Relaxed structures from a DFT study of the aqueous oxidation of the Si-Si bond of Si(OH)F2-SiH3 (a cluster model of silicon) by HO2⁻; 3 further explicit waters, multistep oxidation

They can include metastable forms and fragments. Learned potentials proposed many of the starting structures.

The reactants' complex (2 F, 11 H, 6 O and 2 Si atoms, charge -1, singlet), relaxed in B3LYP-D4 in a continuum of water:
21
pbc="F F F"
O -0.674 0.268 0.171
Si -1.87 -0.233 1.063
F -1.984 0.617 2.454
F -3.314 0.105 0.376
Si -1.856 -2.506 1.612
O 0.913 2.327 0.625
O 1.397 2.675 -0.691
O 3.117 0.669 -1.125
O 1.323 -1.301 -0.603
O -0.832 1.63 -2.191
H 0.282 1.561 0.453
H -3.04 -2.874 2.431
H -1.863 -3.319 0.367
H -0.625 -2.825 2.381
H 2.097 1.98 -0.858
H 3.818 0.609 -0.457
H 2.515 -0.101 -0.941
H 0.539 -0.747 -0.323
H 1.036 -1.754 -1.41
H -0.06 2.17 -1.934
H -0.922 1.049 -1.397

The products' complex (2 F, 11 H, 6 O and 2 Si atoms, charge -1, singlet), relaxed in B3LYP-D4 in a continuum of water:
21
pbc="F F F"
O 1.408 0.138 0.332
Si -0.12 0.788 0.064
F -0.286 -0.235 -1.294
F 0.059 1.791 1.477
Si -0.261 3.753 -0.634
O -0.275 2.131 -0.909
O 2.169 -2.508 0.297
O -1.498 0.09 0.723
O 0.013 -2.983 -1.403
O -1.972 -2.673 0.617
H 1.855 0.533 1.096
H -0.446 4.414 -1.949
H -1.367 4.167 0.264
H 1.03 4.202 -0.057
H 1.902 -1.557 0.337
H -1.728 0.446 1.594
H -0.135 -2.025 -1.532
H 2.016 -2.847 1.192
H 0.808 -2.991 -0.821
H -1.845 -1.701 0.678
H -1.326 -2.936 -0.073

An intermediate (2 F, 11 H, 6 O and 2 Si atoms, charge -1, singlet), relaxed in B3LYP-D4 in a continuum of water:
21
pbc="F F F"
O 1.557 0.638 1.409
Si 0.359 1.736 1.05
F 0.957 3.137 0.401
F 0.488 2.431 2.626
Si -1.94 1.458 1.536
O -0.033 1.098 -0.589
O 1.057 1.099 -1.57
O -1.476 -1.01 -1.508
O 0.17 -3.057 -0.827
O 2.126 -1.208 -0.597
H 1.76 -0.044 0.734
H -2.558 2.795 1.78
H -2.098 0.686 2.802
H -2.785 0.78 0.515
H 1.506 0.238 -1.374
H -1.001 -0.227 -1.128
H -2.347 -1.003 -1.083
H 0.249 -3.654 -1.586
H -0.503 -2.379 -1.096
H 1.499 -1.973 -0.699
H 3.013 -1.542 -0.797
